Relaxed structures from a DFT study of interstitial H at the coincidence interface of RhAl(110) with O-terminated α-quartz SiO2(0001)

They can include metastable forms and reference structures, such as a clean host or a free molecule. Learned potentials proposed many of the starting structures, and made any amorphous part.

A slab (Al61HO72Rh61Si30, net moment 0.1 μB), relaxed in r2SCAN with the first 38 atoms held:
225
Lattice="0 8.4245 0 -14.8926 0 0 0 0 36.87" pbc="T T F"
Si -5.125 2.963 15.341
Si -7.641 7.001 15.289
Si -2.621 7.114 15.312
Si -10.2 2.523 15.372
Si -0.187 2.791 15.373
Si -12.622 6.789 15.406
O -1.437 8.027 15.895
O -3.936 3.695 16.121
O -11.61 2.44 16.175
O -14.025 6.661 16.205
O -8.972 6.839 16.205
O -6.437 7.47 16.239
O -1.427 2.673 16.416
O -6.325 2.757 16.416
O -9.073 2.814 16.507
O -14.063 3.468 16.507
O -3.625 6.866 16.564
O -11.574 7.216 16.624
Al -0.347 7.653 17.193
Al -12.498 3.417 17.413
Al -9.851 7.687 17.483
Al -3.614 3.521 17.828
Al -6.742 3.625 17.899
Al -0.682 3.595 17.859
Al -6.664 7.776 17.946
Al -9.608 3.59 18.023
Al -3.731 7.873 18.018
Rh -2.101 1.332 18.122
Al -12.581 7.77 18.12
Rh -14.122 1.272 18.214
Rh -8.294 1.284 18.189
Rh -11.154 1.368 18.217
Rh -5.258 1.433 18.183
Rh -11.219 5.459 18.215
Rh -14.065 5.607 18.196
Rh -8.239 5.644 18.19
Rh -5.18 5.597 18.221
Rh -2.212 5.625 18.195
O -2.749 1.035 6.499
O -8.44 1.499 6.645
O -6.135 5.41 6.628
O -11.154 5.582 6.607
O -4.102 1.056 6.682
O -13.624 1.513 6.816
O -1.945 4.703 6.779
O -10.154 6.41 7.567
O -5.232 6.355 7.577
O -12.614 2.353 7.749
O -7.538 2.223 7.769
Si -8.527 0.997 8.18
Si -3.429 1.279 8.244
Si -6.109 5.15 8.224
Si -11.075 5.219 8.18
Si -2.045 4.264 8.332
Si -13.467 1.123 8.382
O -2.779 2.786 8.406
O -10.401 3.881 8.716
O -7.963 8.016 8.658
O -12.765 8.184 8.82
O -2.747 8.321 8.808
O -5.371 3.909 8.883
O -9.788 1.351 9.118
O -0.624 3.973 9.095
O -2.641 5.585 9.11
O -4.756 1.387 9.219
O -7.346 5.526 9.182
O -12.264 5.624 9.19
O -14.658 1.446 9.415
Si -10.3 2.715 9.815
Si -7.878 6.906 9.822
Si -2.874 7.041 9.807
Si -12.751 6.986 9.907
Si -5.294 2.706 9.957
Si -0.334 2.789 10.14
O -11.738 2.402 10.496
O -9.327 6.581 10.476
O -14.213 6.782 10.521
O -4.344 6.966 10.496
O -6.757 2.419 10.594
O -1.681 2.394 10.93
O -9.271 3.175 10.969
O -1.808 7.322 11.014
O -6.887 7.451 10.974
O -4.26 3.161 11.122
O -11.749 7.338 11.129
O -14.118 3.273 11.21
Si -5.421 7.315 11.644
Si -12.656 2.884 11.743
Si -7.829 2.985 11.664
Si -10.259 7.104 11.69
Si -0.36 7.159 11.69
Si -2.863 2.931 11.886
O -9.689 0.086 12.223
O -7.355 4.411 12.238
O -5.077 0.289 12.391
O -12.022 4.199 12.415
O -14.748 0.049 12.514
O -2.445 4.347 12.542
O -12.723 1.697 12.84
O -0.383 5.97 12.783
O -5.463 6.132 12.752
O -7.978 1.952 12.901
O -10.267 6.045 12.927
O -3.006 1.811 13.031
Si -8.834 0.705 13.44
Si -6.4 4.995 13.406
Si -13.698 0.651 13.589
Si -4.081 0.746 13.585
Si -11.129 4.848 13.581
Si -1.36 4.96 13.559
O -5.506 3.806 14.016
O -0.426 3.776 14.144
O -3.324 7.839 14.069
O -7.843 8.046 14.074
O -10.203 3.737 14.289
O -12.767 7.931 14.273
O -9.878 1.15 14.602
O -7.311 5.573 14.606
O -12.121 5.423 14.739
O -14.468 1.421 14.796
O -4.812 1.446 14.835
O -2.077 5.683 14.8
Al -0.719 1.443 20.142
Al -6.706 1.46 20.133
Al -3.686 1.471 20.081
Rh -2.2 3.541 20.119
Rh -14.127 3.568 20.134
Al -6.683 5.682 20.123
Al -3.691 5.668 20.149
Al -0.729 5.674 20.113
Al -9.66 1.45 20.17
Al -12.638 1.463 20.166
Rh -11.142 3.545 20.185
Rh -8.149 3.575 20.157
Rh -5.184 3.569 20.158
Al -12.632 5.651 20.188
Al -9.665 5.677 20.159
Rh -14.136 7.744 20.189
Rh -11.118 7.768 20.183
Rh -8.162 7.779 20.183
Rh -5.186 7.797 20.161
Rh -2.221 7.8 20.172
Al -12.637 3.562 22.225
Al -9.661 3.568 22.225
Al -6.66 3.572 22.226
Al -3.695 3.566 22.209
Al -0.713 3.566 22.197
Rh -2.208 5.667 22.249
Al -12.634 7.777 22.218
Al -9.638 7.781 22.244
Al -6.684 7.789 22.221
Al -3.689 7.791 22.215
Al -0.729 7.777 22.229
Rh -14.123 1.457 22.256
Rh -11.145 1.461 22.287
Rh -8.165 1.482 22.271
Rh -5.181 1.466 22.256
Rh -2.211 1.48 22.265
Rh -14.13 5.672 22.268
Rh -11.139 5.677 22.276
Rh -8.158 5.672 22.269
Rh -5.186 5.691 22.26
Al -0.718 1.469 24.348
Rh -14.121 3.574 24.331
Rh -8.168 3.576 24.346
Rh -5.185 3.58 24.341
Rh -2.206 3.583 24.341
Al -3.698 5.678 24.347
Rh -14.122 7.785 24.332
Rh -11.138 7.786 24.348
Rh -8.161 7.796 24.35
Rh -2.213 7.783 24.342
Al -12.642 1.468 24.372
Al -9.66 1.473 24.371
Al -6.666 1.474 24.356
Al -3.689 1.476 24.37
Rh -11.143 3.581 24.354
Al -12.632 5.68 24.35
Al -9.646 5.681 24.361
Al -6.681 5.683 24.354
Al -0.718 5.679 24.355
Rh -5.19 7.792 24.351
Rh -14.13 1.457 26.419
Rh -11.147 1.474 26.431
Rh -8.166 1.472 26.42
Rh -5.187 1.503 26.437
Rh -2.183 1.479 26.432
Rh -14.102 5.69 26.394
Rh -11.135 5.683 26.42
Rh -8.167 5.687 26.42
Rh -5.199 5.656 26.418
Rh -2.217 5.667 26.417
Al -12.64 3.572 26.476
Al -9.654 3.577 26.488
Al -6.707 3.579 26.468
Al -3.687 3.571 26.488
Al -0.694 3.564 26.468
Al -12.611 7.795 26.453
Al -9.657 7.792 26.486
Al -6.679 7.792 26.482
Al -3.721 7.796 26.453
Al -0.71 7.802 26.469
Rh -11.154 3.557 28.475
Rh -8.163 3.579 28.486
Rh -5.204 3.563 28.544
Rh -14.139 3.707 28.478
Rh -14.096 7.687 28.465
Rh -2.204 7.703 28.464
Rh -11.155 7.805 28.475
Rh -8.169 7.791 28.478
Rh -5.202 7.806 28.46
Al -3.571 1.402 28.563
Al -12.797 1.49 28.646
Al -9.658 1.469 28.625
Al -6.699 1.463 28.649
Rh -2.218 3.668 28.57
Al -12.587 5.672 28.645
Al -9.668 5.686 28.626
Al -6.688 5.697 28.649
Al -3.744 5.748 28.556
Al -0.705 5.694 28.578
Rh -0.661 1.49 28.911
H -0.603 3.042 29.636
Al -0.701 8.097 30.349
Al -3.75 3.596 30.39

A slab (Al61HO72Rh61Si30, net moment 0.1 μB), relaxed in r2SCAN with the first 38 atoms held:
225
Lattice="0 8.4245 0 -14.8926 0 0 0 0 36.87" pbc="T T F"
Si -5.125 2.963 15.341
Si -7.641 7.001 15.289
Si -2.621 7.114 15.312
Si -10.2 2.523 15.372
Si -0.187 2.791 15.373
Si -12.622 6.789 15.406
O -1.437 8.027 15.895
O -3.936 3.695 16.121
O -11.61 2.44 16.175
O -14.025 6.661 16.205
O -8.972 6.839 16.205
O -6.437 7.47 16.239
O -1.427 2.673 16.416
O -6.325 2.757 16.416
O -9.073 2.814 16.507
O -14.063 3.468 16.507
O -3.625 6.866 16.564
O -11.574 7.216 16.624
Al -0.347 7.653 17.193
Al -12.498 3.417 17.413
Al -9.851 7.687 17.483
Al -3.614 3.521 17.828
Al -6.742 3.625 17.899
Al -0.682 3.595 17.859
Al -6.664 7.776 17.946
Al -9.608 3.59 18.023
Al -3.731 7.873 18.018
Rh -2.101 1.332 18.122
Al -12.581 7.77 18.12
Rh -14.122 1.272 18.214
Rh -8.294 1.284 18.189
Rh -11.154 1.368 18.217
Rh -5.258 1.433 18.183
Rh -11.219 5.459 18.215
Rh -14.065 5.607 18.196
Rh -8.239 5.644 18.19
Rh -5.18 5.597 18.221
Rh -2.212 5.625 18.195
O -2.748 1.036 6.499
O -8.439 1.5 6.645
O -6.137 5.406 6.627
O -11.154 5.581 6.606
O -4.101 1.055 6.682
O -13.624 1.513 6.815
O -1.946 4.702 6.779
O -10.154 6.41 7.567
O -5.234 6.353 7.573
O -12.614 2.353 7.749
O -7.538 2.225 7.77
Si -8.526 0.997 8.181
Si -3.429 1.278 8.245
Si -6.11 5.149 8.223
Si -11.075 5.219 8.18
Si -2.045 4.263 8.332
Si -13.467 1.123 8.382
O -2.78 2.786 8.407
O -10.401 3.881 8.715
O -7.963 8.016 8.658
O -12.765 8.184 8.82
O -2.747 8.321 8.808
O -5.371 3.91 8.884
O -9.788 1.351 9.119
O -0.624 3.973 9.095
O -2.642 5.585 9.11
O -4.756 1.387 9.22
O -7.346 5.526 9.182
O -12.265 5.623 9.19
O -14.658 1.445 9.415
Si -10.3 2.715 9.815
Si -7.878 6.906 9.822
Si -2.874 7.041 9.808
Si -12.751 6.986 9.907
Si -5.294 2.706 9.957
Si -0.334 2.789 10.14
O -11.738 2.402 10.497
O -9.327 6.581 10.476
O -14.214 6.782 10.521
O -4.344 6.965 10.496
O -6.757 2.419 10.594
O -1.681 2.393 10.93
O -9.271 3.176 10.969
O -1.808 7.321 11.014
O -6.887 7.451 10.974
O -4.26 3.161 11.122
O -11.75 7.338 11.129
O -14.118 3.273 11.21
Si -5.421 7.315 11.645
Si -12.656 2.884 11.743
Si -7.829 2.985 11.664
Si -10.259 7.104 11.69
Si -0.36 7.159 11.691
Si -2.863 2.931 11.886
O -9.689 0.086 12.223
O -7.355 4.411 12.238
O -5.077 0.289 12.391
O -12.023 4.199 12.416
O -14.748 0.049 12.514
O -2.445 4.347 12.542
O -12.723 1.697 12.84
O -0.383 5.97 12.783
O -5.463 6.132 12.752
O -7.978 1.951 12.9
O -10.267 6.045 12.926
O -3.006 1.811 13.031
Si -8.834 0.704 13.44
Si -6.4 4.995 13.406
Si -13.698 0.651 13.589
Si -4.081 0.746 13.585
Si -11.129 4.848 13.581
Si -1.36 4.96 13.559
O -5.506 3.806 14.016
O -0.426 3.775 14.144
O -3.324 7.839 14.069
O -7.843 8.046 14.074
O -10.203 3.737 14.289
O -12.768 7.931 14.273
O -9.878 1.15 14.602
O -7.311 5.573 14.606
O -12.121 5.423 14.739
O -14.468 1.421 14.796
O -4.812 1.446 14.835
O -2.077 5.683 14.8
Al -0.718 1.443 20.142
Al -6.706 1.46 20.132
Al -3.685 1.471 20.08
Rh -2.2 3.542 20.118
Rh -14.126 3.568 20.134
Al -6.683 5.682 20.123
Al -3.691 5.668 20.149
Al -0.728 5.673 20.113
Al -9.661 1.45 20.17
Al -12.637 1.463 20.166
Rh -11.142 3.545 20.186
Rh -8.149 3.575 20.157
Rh -5.185 3.569 20.158
Al -12.632 5.651 20.189
Al -9.667 5.677 20.159
Rh -14.135 7.744 20.19
Rh -11.119 7.767 20.184
Rh -8.163 7.779 20.182
Rh -5.186 7.797 20.161
Rh -2.22 7.8 20.171
Al -12.637 3.562 22.226
Al -9.662 3.568 22.226
Al -6.661 3.572 22.225
Al -3.695 3.567 22.209
Al -0.712 3.566 22.196
Rh -2.207 5.667 22.248
Al -12.634 7.777 22.22
Al -9.64 7.781 22.244
Al -6.685 7.788 22.22
Al -3.687 7.792 22.213
Al -0.728 7.778 22.229
Rh -14.123 1.458 22.256
Rh -11.145 1.461 22.288
Rh -8.166 1.482 22.27
Rh -5.181 1.467 22.256
Rh -2.211 1.481 22.262
Rh -14.13 5.672 22.27
Rh -11.14 5.677 22.278
Rh -8.16 5.672 22.269
Rh -5.186 5.691 22.259
Al -0.718 1.469 24.347
Rh -14.121 3.575 24.335
Rh -8.169 3.576 24.346
Rh -5.186 3.582 24.342
Rh -2.204 3.584 24.34
Al -3.695 5.679 24.346
Rh -14.121 7.787 24.334
Rh -8.163 7.796 24.344
Rh -5.187 7.791 24.347
Rh -2.213 7.786 24.338
Al -12.641 1.468 24.373
Al -9.66 1.471 24.372
Al -6.667 1.473 24.354
Al -3.69 1.476 24.366
Rh -11.145 3.579 24.357
Al -12.634 5.68 24.355
Al -9.649 5.681 24.362
Al -6.681 5.683 24.351
Al -0.718 5.681 24.356
Rh -11.139 7.786 24.353
Rh -14.132 1.455 26.422
Rh -11.146 1.471 26.438
Rh -8.164 1.463 26.422
Rh -5.191 1.497 26.436
Rh -2.185 1.476 26.425
Rh -14.107 5.696 26.401
Rh -11.141 5.681 26.425
Rh -8.17 5.695 26.417
Rh -5.195 5.662 26.419
Rh -2.214 5.676 26.414
Al -12.64 3.574 26.48
Al -9.656 3.577 26.486
Al -6.708 3.58 26.463
Al -3.691 3.573 26.477
Al -0.692 3.564 26.468
Al -12.609 7.794 26.459
Al -9.653 7.79 26.492
Al -6.681 7.788 26.467
Al -3.72 7.796 26.458
Al -0.713 7.803 26.473
Rh -11.147 3.555 28.481
Rh -8.169 3.572 28.474
Rh -5.197 3.558 28.541
Rh -14.123 3.671 28.462
Rh -2.218 3.657 28.521
Rh -14.095 7.687 28.473
Rh -2.209 7.7 28.472
Rh -11.134 7.799 28.482
Rh -8.119 7.772 28.515
Rh -5.258 7.784 28.488
Al -3.593 1.391 28.553
Al -12.77 1.479 28.636
Al -9.641 1.466 28.636
Al -6.696 1.51 28.639
Al -6.688 5.644 28.63
Al -12.593 5.664 28.639
Al -9.655 5.679 28.635
Al -3.743 5.747 28.563
Al -0.704 5.667 28.606
Rh -0.665 1.5 28.842
H -6.671 8.204 29.583
Al -0.71 8.133 30.343
Al -3.689 3.567 30.361

A slab (Al61HO72Rh61Si30, net moment 0.1 μB), relaxed in r2SCAN with the first 38 atoms held:
225
Lattice="0 8.4245 0 -14.8926 0 0 0 0 36.87" pbc="T T F"
Si -5.125 2.963 15.341
Si -7.641 7.001 15.289
Si -2.621 7.114 15.312
Si -10.2 2.523 15.372
Si -0.187 2.791 15.373
Si -12.622 6.789 15.406
O -1.437 8.027 15.895
O -3.936 3.695 16.121
O -11.61 2.44 16.175
O -14.025 6.661 16.205
O -8.972 6.839 16.205
O -6.437 7.47 16.239
O -1.427 2.673 16.416
O -6.325 2.757 16.416
O -9.073 2.814 16.507
O -14.063 3.468 16.507
O -3.625 6.866 16.564
O -11.574 7.216 16.624
Al -0.347 7.653 17.193
Al -12.498 3.417 17.413
Al -9.851 7.687 17.483
Al -3.614 3.521 17.828
Al -6.742 3.625 17.899
Al -0.682 3.595 17.859
Al -6.664 7.776 17.946
Al -9.608 3.59 18.023
Al -3.731 7.873 18.018
Rh -2.101 1.332 18.122
Al -12.581 7.77 18.12
Rh -14.122 1.272 18.214
Rh -8.294 1.284 18.189
Rh -11.154 1.368 18.217
Rh -5.258 1.433 18.183
Rh -11.219 5.459 18.215
Rh -14.065 5.607 18.196
Rh -8.239 5.644 18.19
Rh -5.18 5.597 18.221
Rh -2.212 5.625 18.195
O -2.75 1.035 6.499
O -8.44 1.499 6.645
O -6.135 5.41 6.629
O -11.153 5.582 6.607
O -4.102 1.056 6.683
O -13.624 1.512 6.816
O -1.944 4.702 6.779
O -10.153 6.409 7.568
O -5.232 6.354 7.577
O -12.614 2.352 7.749
O -7.538 2.223 7.769
Si -8.527 0.996 8.18
Si -3.429 1.279 8.245
Si -6.109 5.149 8.224
Si -11.075 5.218 8.18
Si -2.044 4.263 8.332
Si -13.467 1.123 8.382
O -2.779 2.786 8.406
O -10.401 3.88 8.715
O -7.963 8.015 8.658
O -12.765 8.183 8.82
O -2.747 8.321 8.808
O -5.371 3.909 8.883
O -9.788 1.35 9.119
O -0.624 3.972 9.095
O -2.641 5.585 9.111
O -4.755 1.387 9.22
O -7.346 5.526 9.183
O -12.264 5.623 9.19
O -14.658 1.445 9.416
Si -10.3 2.714 9.815
Si -7.878 6.905 9.822
Si -2.874 7.041 9.807
Si -12.75 6.985 9.907
Si -5.293 2.706 9.957
Si -0.333 2.788 10.14
O -11.738 2.402 10.496
O -9.326 6.581 10.476
O -14.213 6.781 10.522
O -4.343 6.965 10.497
O -6.757 2.419 10.594
O -1.681 2.394 10.93
O -9.271 3.175 10.969
O -1.807 7.322 11.014
O -6.886 7.451 10.974
O -4.26 3.162 11.122
O -11.749 7.338 11.129
O -14.118 3.273 11.211
Si -5.421 7.315 11.645
Si -12.655 2.884 11.743
Si -7.829 2.985 11.664
Si -10.258 7.104 11.69
Si -0.36 7.159 11.691
Si -2.863 2.932 11.886
O -9.689 0.086 12.223
O -7.354 4.411 12.238
O -5.076 0.289 12.391
O -12.022 4.199 12.415
O -14.747 0.05 12.514
O -2.445 4.348 12.541
O -12.723 1.698 12.841
O -0.383 5.971 12.784
O -5.463 6.132 12.752
O -7.978 1.952 12.901
O -10.267 6.045 12.927
O -3.006 1.812 13.031
Si -8.833 0.705 13.44
Si -6.4 4.995 13.406
Si -13.698 0.652 13.589
Si -4.081 0.747 13.585
Si -11.129 4.848 13.581
Si -1.36 4.96 13.559
O -5.506 3.806 14.017
O -0.426 3.776 14.144
O -3.324 7.84 14.069
O -7.842 8.046 14.074
O -10.203 3.737 14.289
O -12.767 7.931 14.273
O -9.878 1.15 14.602
O -7.311 5.573 14.606
O -12.121 5.423 14.739
O -14.468 1.421 14.796
O -4.812 1.446 14.835
O -2.077 5.683 14.8
Al -0.718 1.442 20.142
Al -6.706 1.459 20.132
Al -3.685 1.47 20.081
Rh -2.2 3.541 20.118
Rh -14.126 3.568 20.134
Al -6.683 5.681 20.123
Al -3.691 5.667 20.149
Al -0.729 5.673 20.113
Al -9.66 1.45 20.17
Al -12.638 1.463 20.166
Rh -11.142 3.546 20.184
Rh -8.148 3.574 20.157
Rh -5.185 3.569 20.158
Al -12.632 5.651 20.189
Al -9.665 5.677 20.159
Rh -14.136 7.744 20.19
Rh -11.118 7.768 20.183
Rh -8.161 7.779 20.183
Rh -5.186 7.796 20.162
Rh -2.221 7.8 20.172
Al -12.636 3.562 22.225
Al -9.661 3.568 22.225
Al -6.66 3.571 22.226
Al -3.695 3.565 22.209
Al -0.713 3.566 22.197
Rh -2.207 5.666 22.249
Al -12.634 7.777 22.218
Al -9.637 7.781 22.244
Al -6.685 7.787 22.222
Al -3.688 7.79 22.215
Al -0.728 7.777 22.23
Rh -14.123 1.458 22.256
Rh -11.145 1.462 22.284
Rh -8.164 1.48 22.272
Rh -5.182 1.465 22.256
Rh -2.21 1.48 22.263
Rh -14.13 5.672 22.27
Rh -11.139 5.679 22.275
Rh -8.159 5.672 22.27
Rh -5.187 5.689 22.26
Al -0.717 1.466 24.349
Rh -14.122 3.572 24.334
Rh -11.142 3.582 24.344
Rh -8.167 3.573 24.348
Rh -5.186 3.578 24.341
Rh -2.205 3.582 24.341
Al -3.697 5.676 24.346
Rh -14.121 7.787 24.337
Rh -11.138 7.789 24.347
Rh -2.212 7.782 24.339
Al -12.638 1.469 24.371
Al -9.66 1.472 24.369
Al -6.667 1.472 24.358
Al -3.691 1.474 24.364
Al -12.634 5.679 24.351
Al -9.648 5.68 24.36
Al -6.681 5.68 24.355
Al -0.717 5.679 24.357
Rh -8.161 7.794 24.353
Rh -5.19 7.788 24.351
Rh -14.13 1.451 26.426
Rh -11.144 1.501 26.428
Rh -8.165 1.467 26.426
Rh -5.188 1.499 26.437
Rh -2.187 1.473 26.422
Rh -14.105 5.694 26.402
Rh -11.139 5.673 26.411
Rh -8.167 5.681 26.423
Rh -5.198 5.652 26.42
Rh -2.216 5.671 26.413
Al -3.72 7.791 26.449
Al -12.646 3.576 26.477
Al -9.646 3.577 26.491
Al -6.706 3.575 26.473
Al -3.694 3.57 26.48
Al -0.692 3.561 26.466
Al -12.604 7.797 26.456
Al -9.664 7.792 26.481
Al -6.679 7.788 26.484
Al -0.71 7.801 26.481
Rh -11.158 3.523 28.519
Rh -8.156 3.57 28.492
Rh -2.214 3.646 28.52
Rh -14.132 3.66 28.459
Rh -14.085 7.668 28.488
Rh -2.215 7.689 28.469
Rh -11.145 7.782 28.46
Rh -8.178 7.776 28.478
Rh -5.196 7.795 28.46
Al -6.697 1.445 28.645
Al -3.578 1.396 28.556
Al -12.751 1.46 28.641
Al -9.668 1.456 28.641
Rh -5.199 3.556 28.553
Al -9.68 5.668 28.626
Al -6.687 5.691 28.644
Al -3.738 5.728 28.559
Al -0.708 5.663 28.599
Al -12.567 5.649 28.651
Rh -0.676 1.478 28.827
H -11.215 4.352 29.919
Al -0.718 8.12 30.342
Al -3.677 3.562 30.368

A slab (Al61HO72Rh61Si30, net moment 0.1 μB), relaxed in r2SCAN with the first 38 atoms held:
225
Lattice="0 8.4245 0 -14.8926 0 0 0 0 36.87" pbc="T T F"
Si -5.125 2.963 15.341
Si -7.641 7.001 15.289
Si -2.621 7.114 15.312
Si -10.2 2.523 15.372
Si -0.187 2.791 15.373
Si -12.622 6.789 15.406
O -1.437 8.027 15.895
O -3.936 3.695 16.121
O -11.61 2.44 16.175
O -14.025 6.661 16.205
O -8.972 6.839 16.205
O -6.437 7.47 16.239
O -1.427 2.673 16.416
O -6.325 2.757 16.416
O -9.073 2.814 16.507
O -14.063 3.468 16.507
O -3.625 6.866 16.564
O -11.574 7.216 16.624
Al -0.347 7.653 17.193
Al -12.498 3.417 17.413
Al -9.851 7.687 17.483
Al -3.614 3.521 17.828
Al -6.742 3.625 17.899
Al -0.682 3.595 17.859
Al -6.664 7.776 17.946
Al -9.608 3.59 18.023
Al -3.731 7.873 18.018
Rh -2.101 1.332 18.122
Al -12.581 7.77 18.12
Rh -14.122 1.272 18.214
Rh -8.294 1.284 18.189
Rh -11.154 1.368 18.217
Rh -5.258 1.433 18.183
Rh -11.219 5.459 18.215
Rh -14.065 5.607 18.196
Rh -8.239 5.644 18.19
Rh -5.18 5.597 18.221
Rh -2.212 5.625 18.195
O -2.748 1.036 6.498
O -8.441 1.5 6.645
O -6.132 5.414 6.629
O -11.153 5.582 6.607
O -4.1 1.059 6.681
O -13.624 1.513 6.815
O -1.943 4.703 6.778
O -10.153 6.409 7.567
O -5.23 6.356 7.58
O -12.615 2.353 7.749
O -7.539 2.225 7.77
Si -8.527 0.997 8.18
Si -3.429 1.28 8.244
Si -11.075 5.219 8.18
Si -6.109 5.151 8.224
Si -2.044 4.265 8.332
Si -13.468 1.124 8.382
O -2.779 2.787 8.406
O -10.402 3.881 8.715
O -7.963 8.016 8.658
O -12.765 8.185 8.82
O -2.746 8.322 8.807
O -5.372 3.909 8.882
O -9.789 1.351 9.119
O -0.624 3.974 9.096
O -2.641 5.586 9.11
O -4.755 1.388 9.22
O -7.347 5.526 9.181
O -12.264 5.624 9.19
O -14.659 1.446 9.415
Si -10.301 2.714 9.815
Si -7.879 6.906 9.821
Si -2.874 7.042 9.807
Si -12.751 6.986 9.907
Si -5.294 2.707 9.956
Si -0.334 2.789 10.14
O -11.739 2.402 10.496
O -9.327 6.581 10.476
O -14.214 6.782 10.521
O -4.344 6.966 10.496
O -6.757 2.419 10.594
O -1.682 2.394 10.929
O -9.271 3.175 10.969
O -1.808 7.323 11.014
O -6.887 7.451 10.974
O -4.261 3.162 11.121
O -11.75 7.338 11.129
O -14.118 3.273 11.211
Si -5.421 7.315 11.644
Si -12.656 2.884 11.743
Si -7.829 2.985 11.664
Si -10.259 7.104 11.69
Si -0.361 7.159 11.69
Si -2.863 2.932 11.886
O -9.689 0.086 12.223
O -7.355 4.411 12.238
O -5.077 0.289 12.391
O -12.022 4.199 12.415
O -14.748 0.05 12.514
O -2.445 4.347 12.542
O -12.723 1.697 12.84
O -0.383 5.97 12.783
O -5.463 6.132 12.751
O -7.978 1.951 12.9
O -10.268 6.045 12.926
O -3.007 1.811 13.03
Si -8.833 0.704 13.44
Si -6.4 4.995 13.406
Si -13.698 0.651 13.589
Si -4.081 0.746 13.584
Si -11.129 4.848 13.581
Si -1.36 4.96 13.558
O -5.506 3.807 14.017
O -0.427 3.776 14.144
O -3.324 7.84 14.069
O -7.843 8.046 14.074
O -10.203 3.737 14.289
O -12.768 7.931 14.273
O -9.878 1.15 14.602
O -7.311 5.573 14.606
O -12.121 5.423 14.739
O -14.468 1.421 14.796
O -4.812 1.446 14.835
O -2.077 5.683 14.8
Al -0.719 1.442 20.142
Al -6.706 1.459 20.131
Al -3.685 1.471 20.08
Rh -2.199 3.542 20.119
Rh -14.127 3.568 20.134
Al -6.683 5.681 20.123
Al -3.691 5.667 20.149
Al -0.728 5.673 20.113
Al -9.661 1.449 20.169
Al -12.638 1.462 20.166
Rh -11.142 3.545 20.185
Rh -8.149 3.574 20.157
Rh -5.185 3.569 20.158
Al -12.632 5.65 20.189
Al -9.666 5.676 20.159
Rh -14.136 7.743 20.19
Rh -11.119 7.767 20.183
Rh -8.163 7.778 20.182
Rh -5.186 7.796 20.16
Rh -2.221 7.8 20.172
Al -12.637 3.561 22.226
Al -9.662 3.567 22.225
Al -6.661 3.571 22.225
Al -3.695 3.565 22.21
Al -0.711 3.566 22.197
Al -12.634 7.776 22.218
Al -9.639 7.78 22.244
Al -6.685 7.787 22.219
Al -3.688 7.791 22.214
Al -0.727 7.777 22.228
Rh -14.123 1.458 22.255
Rh -11.145 1.46 22.287
Rh -8.165 1.48 22.271
Rh -5.181 1.465 22.255
Rh -2.21 1.481 22.265
Rh -14.13 5.671 22.27
Rh -11.14 5.676 22.277
Rh -8.16 5.671 22.269
Rh -5.186 5.69 22.26
Rh -2.207 5.666 22.251
Al -0.715 1.468 24.346
Rh -14.121 3.575 24.334
Rh -8.169 3.575 24.347
Rh -5.186 3.577 24.341
Rh -2.204 3.583 24.348
Al -6.683 5.682 24.35
Al -3.697 5.678 24.346
Rh -14.122 7.786 24.334
Rh -8.162 7.795 24.35
Rh -5.19 7.791 24.348
Rh -2.211 7.784 24.339
Al -12.639 1.468 24.37
Al -9.66 1.471 24.371
Al -6.669 1.472 24.353
Al -3.691 1.475 24.365
Rh -11.143 3.578 24.355
Al -12.634 5.679 24.353
Al -9.648 5.679 24.362
Al -0.716 5.68 24.356
Rh -11.139 7.785 24.35
Rh -14.128 1.454 26.417
Rh -11.145 1.472 26.433
Rh -8.167 1.468 26.423
Rh -5.193 1.493 26.436
Rh -2.182 1.467 26.43
Rh -14.108 5.696 26.399
Rh -11.139 5.68 26.421
Rh -8.167 5.685 26.421
Rh -5.2 5.659 26.414
Rh -2.214 5.683 26.421
Al -3.716 7.798 26.446
Al -12.638 3.574 26.479
Al -9.654 3.575 26.491
Al -6.708 3.576 26.467
Al -3.694 3.568 26.475
Al -0.689 3.563 26.473
Al -12.613 7.792 26.459
Al -9.655 7.788 26.485
Al -6.679 7.788 26.479
Al -0.719 7.802 26.482
Al -3.584 1.443 28.533
Rh -11.149 3.556 28.481
Rh -8.156 3.575 28.487
Rh -5.205 3.561 28.547
Rh -14.115 3.675 28.463
Rh -2.219 3.662 28.532
Al -3.75 5.685 28.512
Rh -14.112 7.686 28.474
Rh -2.243 7.706 28.539
Rh -11.148 7.798 28.476
Rh -8.152 7.787 28.478
Rh -5.157 7.817 28.497
Al -12.768 1.475 28.64
Al -9.653 1.472 28.626
Al -12.592 5.67 28.644
Al -9.663 5.673 28.624
Al -0.697 5.667 28.608
Al -6.691 1.457 28.667
Al -6.68 5.697 28.654
Rh -0.644 1.511 28.84
H -3.758 7.355 29.536
Al -3.698 3.576 30.373
Al -0.664 8.174 30.368
